Relaxed structures from a DFT study of the reaction O-H* + SiMe3(OEt) → O-SiMe3* + EtOH (first ligand exchange) on hydroxylated monoclinic HfO2(-111), with 2.3 terminal OH and 2.3 bridging OH per nm²

They can include metastable forms and reference structures, such as a clean host or a free molecule. Learned potentials proposed many of the starting structures, and made any amorphous part.

A slab (C5H26Hf36O79Si), relaxed in r2SCAN+rVV10 with the first 45 atoms held:
147
Lattice="11.8704 0 0 -4.9449 11.0328 0 0 0 27.5" pbc="T T F"
H 5.751 0.775 6.004
H 0.148 4.439 6
H 6.411 8.122 6.001
O 6.536 0.742 6.556
O 0.933 4.409 6.553
O 7.196 8.091 6.554
H 7.313 2.317 6.789
H 1.708 5.995 6.787
H -3.897 9.674 6.787
O 7.827 3.063 7.194
O 2.221 6.74 7.193
O -3.384 10.418 7.194
O 10.59 0.437 7.717
O 4.985 4.115 7.717
O -0.62 7.793 7.717
O 4.18 0.523 7.891
O -1.425 4.201 7.891
O 4.84 7.878 7.891
O 1.743 1.992 8.309
Hf 9.5 2.307 8.263
O 8.008 5.67 8.308
Hf 3.895 5.984 8.263
O 2.403 9.348 8.307
Hf -1.71 9.662 8.263
Hf 6.26 0.164 8.485
O 8.253 0.694 8.528
Hf 3.756 2.563 8.468
Hf 0.655 3.841 8.484
O 2.648 4.372 8.528
Hf -1.849 6.241 8.467
Hf 6.92 7.519 8.484
O -2.957 8.05 8.527
Hf 4.416 9.918 8.467
Hf 0.508 0.409 8.787
Hf 6.774 4.087 8.787
Hf 1.168 7.764 8.787
O 5.817 2.115 9.188
O 0.213 5.793 9.187
O 6.478 9.47 9.187
O -0.555 2.245 9.378
O 5.71 5.923 9.378
O 0.105 9.6 9.378
O 8.502 3.201 9.728
O 2.897 6.879 9.728
O -2.708 10.556 9.728
O 3.697 2.767 10.433
O -1.905 6.444 10.435
O 4.359 10.118 10.432
O 6.613 0.147 10.784
O 1.009 3.827 10.789
O 7.273 7.504 10.794
O 0.204 0.296 10.936
O 6.47 3.983 10.945
O 0.866 7.653 10.938
Hf 5.492 1.978 11.292
Hf -0.113 5.656 11.294
Hf 6.155 9.329 11.292
Hf -0.268 2.275 11.545
Hf 0.39 9.631 11.54
O 4.224 0.411 11.612
O -1.378 4.091 11.617
Hf 5.992 5.962 11.59
O 4.883 7.768 11.612
O 9.626 1.683 11.672
Hf 8.51 3.5 11.748
O 4.021 5.356 11.693
O -1.586 9.035 11.676
Hf 2.915 7.171 11.754
Hf -2.699 10.847 11.751
Hf 8.363 0.123 11.973
Hf 2.755 3.789 11.984
Hf -2.85 7.475 11.986
O 2.431 9.147 12.347
O 1.767 1.786 12.35
O 8.036 5.477 12.355
O 7.236 1.956 12.495
O 1.636 5.632 12.508
O -3.978 9.306 12.513
O 4.542 2.989 12.841
O -1.052 6.683 12.846
O 5.218 10.358 12.839
O -0.282 2.525 13.577
O 5.986 6.244 13.623
O 0.379 9.892 13.572
O 8.813 3.523 13.913
O -2.403 10.873 13.922
O 3.214 7.218 13.952
O 2.402 3.634 14.074
O -3.169 7.342 14.085
O 3.085 11.029 14.06
Hf 1.474 1.676 14.508
Hf 7.73 5.366 14.495
Hf 2.132 9.043 14.483
O -0.002 5.068 14.744
O 5.604 1.379 14.75
Hf 7.595 1.927 14.791
Hf 4.489 3.198 14.802
Hf 1.998 5.6 14.776
Hf -1.104 6.886 14.808
O 6.253 8.744 14.812
Hf -3.622 9.277 14.811
Hf 5.163 10.579 14.793
O 0.249 0.092 15.01
Hf -1.257 3.471 15.031
O 6.515 3.766 14.974
O 0.908 7.452 14.998
Hf -0.598 10.817 15.039
Hf 4.979 7.158 15.182
O 4.06 5.193 15.308
O 9.665 1.571 15.412
O -1.54 8.922 15.419
O 3.916 9.077 15.533
O 3.261 1.651 15.579
O -2.335 5.34 15.571
O 0.422 2.715 16.103
O 6.75 6.366 16.113
O 1.091 10.063 16.104
H 0.943 3.461 16.495
H 7.263 7.125 16.498
H 1.605 10.824 16.482
O 7.321 1.348 16.734
O 1.74 5.05 16.729
O -3.866 8.69 16.754
H 5.911 4.122 17.123
H 8.14 1.294 17.234
H 2.574 4.996 17.205
H 2.633 8.046 17.162
H -3.04 8.639 17.244
O 4.375 6.983 17.493
H 4.29 3.755 17.795
C 5.272 4.196 18.001
C 3.275 7.806 18.003
H 4.413 9.622 17.972
Si 5.144 5.941 18.633
H 7.616 6.1 18.67
H 2.684 7.2 18.688
C 3.786 9.06 18.664
H 5.726 3.585 18.788
H 6.887 7.691 18.831
H 2.94 9.689 18.951
C 6.793 6.646 19.135
H 4.371 8.838 19.559
H 3.072 5.395 19.943
C 4.049 5.837 20.15
H 6.914 6.591 20.22
H 3.894 6.785 20.666
H 4.56 5.169 20.849

A slab (C5H26Hf36O79Si), relaxed in r2SCAN+rVV10 with the first 45 atoms held:
147
Lattice="11.8704 0 0 -4.9449 11.0328 0 0 0 27.5" pbc="T T F"
H 5.751 0.775 6.004
H 0.148 4.439 6
H 6.411 8.122 6.001
O 6.536 0.742 6.556
O 0.933 4.409 6.553
O 7.196 8.091 6.554
H 7.313 2.317 6.789
H 1.708 5.995 6.787
H -3.897 9.674 6.787
O 7.827 3.063 7.194
O 2.221 6.74 7.193
O -3.384 10.418 7.194
O 10.59 0.437 7.717
O 4.985 4.115 7.717
O -0.62 7.793 7.717
O 4.18 0.523 7.891
O -1.425 4.201 7.891
O 4.84 7.878 7.891
O 1.743 1.992 8.309
Hf 9.5 2.307 8.263
O 8.008 5.67 8.308
Hf 3.895 5.984 8.263
O 2.403 9.348 8.307
Hf -1.71 9.662 8.263
Hf 6.26 0.164 8.485
O 8.253 0.694 8.528
Hf 3.756 2.563 8.468
Hf 0.655 3.841 8.484
O 2.648 4.372 8.528
Hf -1.849 6.241 8.467
Hf 6.92 7.519 8.484
O -2.957 8.05 8.527
Hf 4.416 9.918 8.467
Hf 0.508 0.409 8.787
Hf 6.774 4.087 8.787
Hf 1.168 7.764 8.787
O 5.817 2.115 9.188
O 0.213 5.793 9.187
O 6.478 9.47 9.187
O -0.555 2.245 9.378
O 5.71 5.923 9.378
O 0.105 9.6 9.378
O 8.502 3.201 9.728
O 2.897 6.879 9.728
O -2.708 10.556 9.728
O 3.698 2.768 10.434
O -1.904 6.445 10.434
O 4.36 10.118 10.433
O 6.613 0.147 10.784
O 1.01 3.827 10.79
O 7.273 7.506 10.792
O 0.205 0.297 10.938
O 6.469 3.981 10.945
O 0.866 7.653 10.938
Hf 5.49 1.979 11.294
Hf -0.112 5.656 11.295
Hf 6.155 9.328 11.292
Hf -0.268 2.276 11.545
Hf 0.39 9.631 11.54
O 4.223 0.412 11.612
O -1.378 4.091 11.616
Hf 5.992 5.962 11.587
O 4.884 7.768 11.609
O 9.627 1.68 11.672
Hf 8.511 3.497 11.746
O 4.021 5.356 11.692
O -1.587 9.037 11.674
Hf 2.915 7.171 11.755
Hf -2.701 10.848 11.752
Hf 8.363 0.121 11.974
Hf 2.755 3.791 11.987
Hf -2.849 7.477 11.983
O 8.039 5.477 12.346
O 2.43 9.147 12.349
O 1.769 1.788 12.353
O 7.237 1.953 12.496
O 1.637 5.633 12.508
O -3.981 9.305 12.515
O 4.54 2.989 12.845
O -1.052 6.685 12.843
O 5.217 10.354 12.842
O -0.28 2.523 13.577
O 5.987 6.244 13.619
O 0.377 9.893 13.57
O 8.82 3.519 13.908
O -2.41 10.872 13.922
O 3.217 7.216 13.951
O 2.409 3.642 14.082
O -3.167 7.343 14.082
O 3.085 11.026 14.063
Hf 1.472 1.675 14.508
Hf 7.74 5.363 14.482
Hf 2.13 9.04 14.488
O 0 5.068 14.732
O 5.601 1.386 14.754
Hf 7.596 1.927 14.785
Hf 4.489 3.2 14.807
Hf 1.998 5.607 14.784
Hf -1.103 6.885 14.806
O 6.249 8.744 14.829
Hf -3.623 9.274 14.817
Hf 5.159 10.575 14.796
O 0.246 0.092 15.013
Hf -1.255 3.473 15.031
O 6.517 3.767 14.953
O 0.904 7.456 14.996
Hf -0.602 10.82 15.033
Hf 4.985 7.147 15.184
O 4.058 5.209 15.337
O 9.665 1.569 15.411
O -1.544 8.924 15.419
O 3.905 9.067 15.548
O 3.258 1.65 15.576
O -2.329 5.335 15.566
O 0.423 2.717 16.104
O 6.782 6.344 16.089
O 1.08 10.074 16.096
H 0.94 3.461 16.501
H 7.28 7.1 16.497
H 1.596 10.827 16.483
O 7.321 1.362 16.734
O 1.707 5.075 16.734
O -3.868 8.679 16.764
H 5.837 4.009 17.037
H 8.146 1.311 17.225
H -3.038 8.635 17.247
H 2.504 5.096 17.27
O 4.578 7.025 17.54
H 2.269 8.422 17.54
H 4.156 3.74 17.634
H 4.709 9.078 17.685
C 5.16 4.092 17.888
C 4.29 8.265 18.271
C 2.81 8.444 18.484
Si 5.174 5.807 18.604
H 7.64 5.772 18.562
H 5.54 3.422 18.666
H 2.624 9.418 18.944
H 7.067 7.352 19.073
H 2.401 7.673 19.135
C 6.888 6.279 19.168
H 4.829 8.236 19.222
H 2.994 5.476 19.775
C 4.013 5.735 20.071
H 7.041 5.999 20.213
H 4.37 4.935 20.726
H 3.971 6.647 20.668

A slab (C5H26Hf36O79Si), relaxed in r2SCAN+rVV10 with the first 45 atoms held:
147
Lattice="11.8704 0 0 -4.9449 11.0328 0 0 0 27.5" pbc="T T F"
H 5.751 0.775 6.004
H 0.148 4.439 6
H 6.411 8.122 6.001
O 6.536 0.742 6.556
O 0.933 4.409 6.553
O 7.196 8.091 6.554
H 7.313 2.317 6.789
H 1.708 5.995 6.787
H -3.897 9.674 6.787
O 7.827 3.063 7.194
O 2.221 6.74 7.193
O -3.384 10.418 7.194
O 10.59 0.437 7.717
O 4.985 4.115 7.717
O -0.62 7.793 7.717
O 4.18 0.523 7.891
O -1.425 4.201 7.891
O 4.84 7.878 7.891
O 1.743 1.992 8.309
Hf 9.5 2.307 8.263
O 8.008 5.67 8.308
Hf 3.895 5.984 8.263
O 2.403 9.348 8.307
Hf -1.71 9.662 8.263
Hf 6.26 0.164 8.485
O 8.253 0.694 8.528
Hf 3.756 2.563 8.468
Hf 0.655 3.841 8.484
O 2.648 4.372 8.528
Hf -1.849 6.241 8.467
Hf 6.92 7.519 8.484
O -2.957 8.05 8.527
Hf 4.416 9.918 8.467
Hf 0.508 0.409 8.787
Hf 6.774 4.087 8.787
Hf 1.168 7.764 8.787
O 5.817 2.115 9.188
O 0.213 5.793 9.187
O 6.478 9.47 9.187
O -0.555 2.245 9.378
O 5.71 5.923 9.378
O 0.105 9.6 9.378
O 8.502 3.201 9.728
O 2.897 6.879 9.728
O -2.708 10.556 9.728
O 3.697 2.772 10.435
O -1.903 6.444 10.434
O 4.36 10.12 10.431
O 6.612 0.15 10.783
O 1.013 3.827 10.792
O 7.272 7.504 10.791
O 0.204 0.297 10.936
O 6.468 3.982 10.946
O 0.866 7.652 10.94
Hf 5.489 1.98 11.295
Hf -0.109 5.654 11.293
Hf 6.154 9.328 11.291
Hf -0.267 2.276 11.543
Hf 0.391 9.633 11.54
O 4.223 0.41 11.609
O -1.376 4.091 11.615
Hf 5.991 5.963 11.59
O 4.88 7.769 11.607
O 9.628 1.684 11.673
Hf 8.51 3.5 11.747
O 4.019 5.357 11.698
O -1.584 9.032 11.675
Hf -2.699 10.843 11.75
Hf 2.914 7.172 11.755
Hf 8.363 0.125 11.972
Hf 2.756 3.789 11.996
Hf -2.852 7.473 11.982
O 8.04 5.477 12.35
O 2.429 9.151 12.344
O 1.77 1.783 12.351
O 7.237 1.958 12.495
O 1.634 5.632 12.52
O -3.979 9.304 12.51
O -1.05 6.674 12.844
O 5.218 10.36 12.837
O 4.533 2.98 12.851
O -0.276 2.529 13.577
O 5.998 6.258 13.615
O 0.378 9.892 13.573
O 8.822 3.524 13.909
O -2.402 10.865 13.918
O 3.21 7.234 13.951
O 8.032 0.001 14.058
O 2.391 3.629 14.095
O -3.165 7.344 14.081
Hf 1.482 1.664 14.499
Hf 7.73 5.367 14.489
Hf 2.132 9.048 14.483
O 5.607 1.378 14.759
Hf 7.596 1.928 14.789
Hf 4.489 3.196 14.817
O 0.002 5.072 14.789
Hf 2.02 5.608 14.788
Hf -1.104 6.889 14.8
O 6.254 8.746 14.81
Hf -3.622 9.272 14.815
Hf 5.166 10.581 14.792
O 0.251 0.091 15.01
Hf -1.259 3.47 15.024
O 6.52 3.765 14.953
O 0.907 7.456 15.003
Hf -0.598 10.816 15.043
O 4.069 5.197 15.247
Hf 4.979 7.163 15.182
O 9.671 1.575 15.414
O -1.539 8.92 15.425
O 3.919 9.086 15.53
O 3.258 1.635 15.578
O -2.337 5.343 15.572
O 0.428 2.7 16.112
O 6.747 6.354 16.102
O 1.092 10.064 16.108
H 0.992 3.398 16.5
H 7.255 7.104 16.507
H 1.606 10.826 16.485
O 7.328 1.352 16.733
O 1.869 5.201 16.784
O -3.869 8.679 16.756
H 5.77 3.979 17.046
H 8.148 1.295 17.23
H 1.05 5.457 17.217
H 2.695 8.114 17.169
H -3.045 8.636 17.249
H 4.024 3.86 17.533
O 4.407 6.986 17.454
C 5.044 4.096 17.852
C 3.335 7.824 17.995
H 4.535 9.603 18.004
Si 5.063 5.82 18.548
H 5.322 3.395 18.644
H 7.546 5.824 18.57
H 2.734 7.216 18.666
C 3.899 9.039 18.687
H 6.913 7.436 18.879
H 3.081 9.686 19.013
C 6.761 6.375 19.09
H 4.494 8.766 19.562
H 2.968 5.364 19.827
C 3.966 5.74 20.062
H 6.883 6.22 20.165
H 3.869 6.677 20.612
H 4.433 5.016 20.738

A slab (C5H26Hf36O79Si), relaxed in r2SCAN+rVV10 with the first 45 atoms held:
147
Lattice="11.8704 0 0 -4.9449 11.0328 0 0 0 27.5" pbc="T T F"
H 5.751 0.775 6.004
H 0.148 4.439 6
H 6.411 8.122 6.001
O 6.536 0.742 6.556
O 0.933 4.409 6.553
O 7.196 8.091 6.554
H 7.313 2.317 6.789
H 1.708 5.995 6.787
H -3.897 9.674 6.787
O 7.827 3.063 7.194
O 2.221 6.74 7.193
O -3.384 10.418 7.194
O 10.59 0.437 7.717
O 4.985 4.115 7.717
O -0.62 7.793 7.717
O 4.18 0.523 7.891
O -1.425 4.201 7.891
O 4.84 7.878 7.891
O 1.743 1.992 8.309
Hf 9.5 2.307 8.263
O 8.008 5.67 8.308
Hf 3.895 5.984 8.263
O 2.403 9.348 8.307
Hf -1.71 9.662 8.263
Hf 6.26 0.164 8.485
O 8.253 0.694 8.528
Hf 3.756 2.563 8.468
Hf 0.655 3.841 8.484
O 2.648 4.372 8.528
Hf -1.849 6.241 8.467
Hf 6.92 7.519 8.484
O -2.957 8.05 8.527
Hf 4.416 9.918 8.467
Hf 0.508 0.409 8.787
Hf 6.774 4.087 8.787
Hf 1.168 7.764 8.787
O 5.817 2.116 9.188
O 0.213 5.793 9.187
O 6.478 9.47 9.187
O -0.556 2.245 9.378
O 5.71 5.923 9.378
O 0.104 9.6 9.378
O 8.502 3.201 9.728
O 2.897 6.879 9.728
O -2.708 10.556 9.728
O 3.697 2.762 10.433
O -1.905 6.444 10.433
O 4.359 10.119 10.436
O 6.616 0.144 10.788
O 1.008 3.827 10.786
O 7.27 7.508 10.794
O 0.204 0.297 10.938
O 6.47 3.98 10.944
O 0.866 7.653 10.938
Hf 5.495 1.976 11.292
Hf -0.113 5.656 11.294
Hf 6.149 9.332 11.298
Hf -0.269 2.275 11.542
Hf 0.391 9.63 11.541
O 4.225 0.412 11.616
O -1.381 4.092 11.615
Hf 5.992 5.962 11.588
O 4.883 7.767 11.616
O 9.625 1.68 11.676
Hf 8.508 3.499 11.747
O 4.019 5.355 11.682
O -1.588 9.037 11.671
Hf -2.699 10.85 11.749
Hf 2.916 7.169 11.756
Hf 8.366 0.117 11.988
Hf 2.755 3.791 11.978
Hf -2.851 7.475 11.98
O 8.035 5.48 12.346
O 1.77 1.79 12.35
O 2.43 9.142 12.357
O 7.237 1.952 12.5
O 1.634 5.631 12.508
O -3.979 9.308 12.515
O 4.55 3.001 12.836
O -1.05 6.688 12.841
O 5.212 10.351 12.857
O -0.277 2.534 13.569
O 5.973 6.226 13.624
O 0.372 9.879 13.573
O 8.799 3.526 13.908
O -2.405 10.876 13.919
O 3.219 7.194 13.95
O 2.422 3.648 14.071
O -3.17 7.342 14.076
O 3.079 11.021 14.079
Hf 1.468 1.68 14.506
Hf 7.727 5.362 14.491
Hf 2.125 9.025 14.494
O 5.595 1.38 14.732
O -0.002 5.07 14.725
Hf 7.589 1.933 14.789
Hf 4.495 3.2 14.794
Hf 1.994 5.598 14.782
Hf -1.107 6.883 14.802
O 6.249 8.75 14.823
Hf -3.619 9.277 14.795
Hf 5.148 10.579 14.827
O 0.247 0.094 14.987
Hf -1.261 3.475 15.02
O 6.504 3.765 15.002
O 0.907 7.442 15.019
Hf -0.602 10.819 15.03
Hf 4.99 7.167 15.19
O 9.651 1.587 15.392
O 4.056 5.204 15.407
O -1.545 8.923 15.411
O 3.887 9.044 15.547
O 3.261 1.66 15.575
O -2.329 5.338 15.559
O 0.405 2.707 16.092
O 6.793 6.364 16.079
O 1.077 10.069 16.102
H 0.925 3.47 16.473
H 7.289 7.107 16.503
H 1.59 10.827 16.485
O 7.289 1.367 16.736
O 1.704 4.957 16.709
O -3.851 8.71 16.759
H 6.19 10.01 17.103
H 2.541 4.814 17.156
H -3.007 8.672 17.219
H 4.564 10.852 17.227
H 8.07 1.395 17.294
H 5.017 5.32 17.474
O 4.706 7.337 17.532
C 5.332 10.263 17.735
H 2.21 9.044 18.068
C 4.931 6.076 18.248
Si 4.61 8.737 18.526
H 5.743 10.914 18.512
H 2.831 5.862 18.732
H 5.894 6.14 18.757
C 2.831 9.031 18.967
C 3.806 5.741 19.205
H 2.727 10.008 19.448
H 3.911 4.699 19.518
H 2.428 8.278 19.646
H 6.747 8.353 19.678
C 5.709 8.448 20.01
H 3.816 6.356 20.104
H 5.468 7.592 20.637
H 5.655 9.341 20.64

A slab (C3H20Hf36O78Si), relaxed in r2SCAN+rVV10 with the first 45 atoms held:
138
Lattice="11.8704 0 0 -4.9449 11.0328 0 0 0 27.5" pbc="T T F"
H 5.751 0.775 6.004
H 0.148 4.439 6
H 6.411 8.122 6.001
O 6.536 0.742 6.556
O 0.933 4.409 6.553
O 7.196 8.091 6.554
H 7.313 2.317 6.789
H 1.708 5.995 6.787
H -3.897 9.674 6.787
O 7.827 3.063 7.194
O 2.221 6.74 7.193
O -3.384 10.418 7.194
O 10.59 0.437 7.717
O 4.985 4.115 7.717
O -0.62 7.793 7.717
O 4.18 0.523 7.891
O -1.425 4.201 7.891
O 4.84 7.878 7.891
O 1.743 1.992 8.309
Hf 9.5 2.307 8.263
O 8.008 5.67 8.308
Hf 3.895 5.984 8.263
O 2.403 9.348 8.307
Hf -1.71 9.662 8.263
Hf 6.26 0.164 8.485
O 8.253 0.694 8.528
Hf 3.756 2.563 8.468
Hf 0.655 3.841 8.484
O 2.648 4.372 8.528
Hf -1.849 6.241 8.467
Hf 6.92 7.519 8.484
O -2.957 8.05 8.527
Hf 4.416 9.918 8.467
Hf 0.508 0.409 8.787
Hf 6.774 4.087 8.787
Hf 1.168 7.764 8.787
O 5.817 2.115 9.188
O 0.213 5.793 9.187
O 6.478 9.47 9.187
O -0.555 2.245 9.378
O 5.71 5.923 9.378
O 0.105 9.6 9.378
O 8.502 3.201 9.728
O 2.897 6.879 9.728
O -2.708 10.556 9.728
O 3.7 2.767 10.435
O -1.906 6.449 10.435
O 4.358 10.119 10.436
O 6.615 0.148 10.787
O 1.008 3.826 10.786
O 7.273 7.502 10.79
O 0.205 0.299 10.939
O 6.472 3.977 10.94
O 0.865 7.654 10.939
Hf 5.492 1.976 11.297
Hf -0.116 5.655 11.297
Hf 6.149 9.334 11.301
Hf -0.267 2.277 11.544
Hf 5.999 5.953 11.547
Hf 0.394 9.633 11.548
O 4.225 0.414 11.616
O -1.381 4.091 11.615
O 4.887 7.767 11.628
O 9.625 1.682 11.678
O 4.02 5.359 11.675
O -1.582 9.036 11.684
Hf 8.512 3.493 11.751
Hf 2.905 7.172 11.751
Hf -2.697 10.85 11.751
Hf 8.362 0.117 11.991
Hf 2.756 3.797 11.985
Hf -2.85 7.474 11.991
O 1.773 1.794 12.352
O 8.04 5.471 12.357
O 2.431 9.147 12.357
O 7.237 1.949 12.508
O 1.63 5.628 12.503
O -3.97 9.307 12.502
O 4.554 3.008 12.849
O 5.208 10.368 12.849
O -1.061 6.68 12.852
O -0.273 2.546 13.573
O 5.985 6.188 13.58
O 0.392 9.908 13.576
O 8.801 3.525 13.921
O 3.196 7.196 13.918
O -2.408 10.885 13.924
O 2.427 3.66 14.082
O -3.195 7.33 14.099
O 3.087 11.009 14.09
Hf 1.473 1.684 14.502
Hf 7.741 5.35 14.509
Hf 2.127 9.033 14.513
O -0.006 5.065 14.748
O 6.244 8.739 14.705
O 5.598 1.392 14.753
Hf 7.592 1.923 14.811
Hf 4.498 3.211 14.813
Hf 1.985 5.6 14.809
Hf -1.112 6.888 14.816
Hf -3.614 9.285 14.802
Hf 5.152 10.56 14.82
O 0.241 0.097 14.975
Hf -1.259 3.467 15.035
O 6.512 3.77 15.021
Hf 5.001 7.146 15.021
O 0.904 7.446 15.005
Hf -0.599 10.819 15.043
O 9.668 1.573 15.391
O 4.06 5.245 15.41
O -1.532 8.912 15.353
O 3.262 1.668 15.571
O -2.343 5.334 15.576
O 3.917 9.004 15.574
O 0.415 2.699 16.104
O 6.685 6.399 16.11
O 1.077 10.062 16.104
H 0.931 3.45 16.504
H 7.204 7.121 16.52
H 1.596 10.811 16.503
O 7.328 1.31 16.734
O 1.702 4.999 16.734
O -3.891 8.892 16.746
H 8.124 1.248 17.268
H 2.49 4.959 17.281
H 11.048 0.385 17.357
H 5.217 9.875 17.629
H 2.1 0.634 17.784
C 6.001 10.542 18.009
Si -4.227 9.639 18.163
H -1.898 10.371 18.541
C -2.872 10.87 18.534
H 5.646 10.913 18.975
H 6.729 7.629 19.292
H 1.941 0.315 19.508
C 7.528 8.345 19.501
H -3.409 7.783 19.577
H 7.325 8.791 20.477

A slab (C3H20Hf36O78Si), relaxed in r2SCAN+rVV10 with the first 45 atoms held:
138
Lattice="11.8704 0 0 -4.9449 11.0328 0 0 0 27.5" pbc="T T F"
H 5.751 0.775 6.004
H 0.148 4.439 6
H 6.411 8.122 6.001
O 6.536 0.742 6.556
O 0.933 4.409 6.553
O 7.196 8.091 6.554
H 7.313 2.317 6.789
H 1.708 5.995 6.787
H -3.897 9.674 6.787
O 7.827 3.063 7.194
O 2.221 6.74 7.193
O -3.384 10.418 7.194
O 10.59 0.437 7.717
O 4.985 4.115 7.717
O -0.62 7.793 7.717
O 4.18 0.523 7.891
O -1.425 4.201 7.891
O 4.84 7.878 7.891
O 1.743 1.992 8.309
Hf 9.5 2.307 8.263
O 8.008 5.67 8.308
Hf 3.895 5.984 8.263
O 2.403 9.348 8.307
Hf -1.71 9.662 8.263
Hf 6.26 0.164 8.485
O 8.253 0.694 8.528
Hf 3.756 2.563 8.468
Hf 0.655 3.841 8.484
O 2.648 4.372 8.528
Hf -1.849 6.241 8.467
Hf 6.92 7.519 8.484
O -2.957 8.05 8.527
Hf 4.416 9.918 8.467
Hf 0.508 0.409 8.787
Hf 6.774 4.087 8.787
Hf 1.168 7.764 8.787
O 5.817 2.115 9.188
O 0.213 5.793 9.187
O 6.478 9.47 9.187
O -0.555 2.245 9.378
O 5.71 5.923 9.378
O 0.105 9.6 9.378
O 8.502 3.201 9.728
O 2.897 6.879 9.728
O -2.708 10.556 9.728
O 3.699 2.768 10.434
O -1.906 6.448 10.437
O 4.36 10.12 10.435
O 6.614 0.147 10.785
O 1.006 3.828 10.786
O 7.276 7.503 10.791
O 0.206 0.298 10.939
O 6.47 3.976 10.938
O 0.864 7.656 10.94
Hf 5.49 1.977 11.296
Hf -0.116 5.656 11.298
Hf 6.153 9.331 11.297
Hf -0.268 2.277 11.544
Hf 5.998 5.954 11.546
O 4.222 0.414 11.612
O -1.381 4.089 11.618
O 4.887 7.768 11.621
Hf 0.393 9.634 11.551
O 9.625 1.679 11.673
O 4.02 5.361 11.675
O -1.583 9.037 11.687
Hf 8.511 3.49 11.751
Hf 2.906 7.173 11.751
Hf -2.698 10.851 11.752
Hf 8.36 0.117 11.986
Hf 2.755 3.799 11.984
Hf -2.847 7.471 11.995
O 1.769 1.797 12.352
O 8.036 5.467 12.356
O 2.433 9.148 12.356
O 7.234 1.947 12.503
O 1.63 5.632 12.503
O -3.97 9.305 12.51
O 4.551 3.009 12.845
O 5.215 10.363 12.848
O -1.06 6.676 12.856
O -0.281 2.529 13.577
O 5.983 6.205 13.578
O 0.401 9.924 13.576
O 8.8 3.511 13.917
O 3.199 7.202 13.923
O -2.413 10.895 13.927
O 2.423 3.665 14.079
O -3.194 7.323 14.097
O 3.091 11.014 14.085
Hf 1.47 1.686 14.508
Hf 7.737 5.347 14.505
Hf 2.129 9.039 14.511
O 5.596 1.397 14.749
O -0.008 5.063 14.749
O 6.259 8.743 14.744
Hf 7.589 1.923 14.808
Hf 4.494 3.218 14.808
Hf 1.983 5.605 14.808
Hf -1.115 6.88 14.823
Hf -3.611 9.282 14.803
Hf 5.159 10.565 14.811
O 0.247 0.091 15.018
Hf -1.261 3.459 15.039
O 6.509 3.771 15.013
Hf 5.004 7.145 15.031
O 0.903 7.449 15.001
Hf -0.601 10.832 15.047
O -1.519 8.918 15.305
O 9.666 1.564 15.414
O 4.059 5.249 15.41
O 3.263 1.684 15.562
O -2.35 5.313 15.565
O 3.925 9.02 15.574
O 0.419 2.71 16.104
O 6.685 6.39 16.107
O 1.084 10.064 16.101
H 0.933 3.463 16.501
H 7.205 7.131 16.492
H 1.598 10.814 16.506
O 7.308 1.328 16.736
O 1.703 5.012 16.735
O -3.787 8.738 16.741
H 8.101 1.286 17.277
H 2.494 4.97 17.278
H -0.712 7.622 17.494
H 2.497 0.221 17.646
H -0.904 10.339 17.682
H -2.041 6.458 17.787
C -1.591 7.401 18.112
Si -2.832 8.81 18.076
C -1.899 10.442 18.134
H -1.21 7.238 19.124
H -1.716 10.768 19.162
H 7.354 7.734 19.531
C 7.917 8.671 19.56
H 7.194 9.49 19.58
H -3.395 8.695 20.498
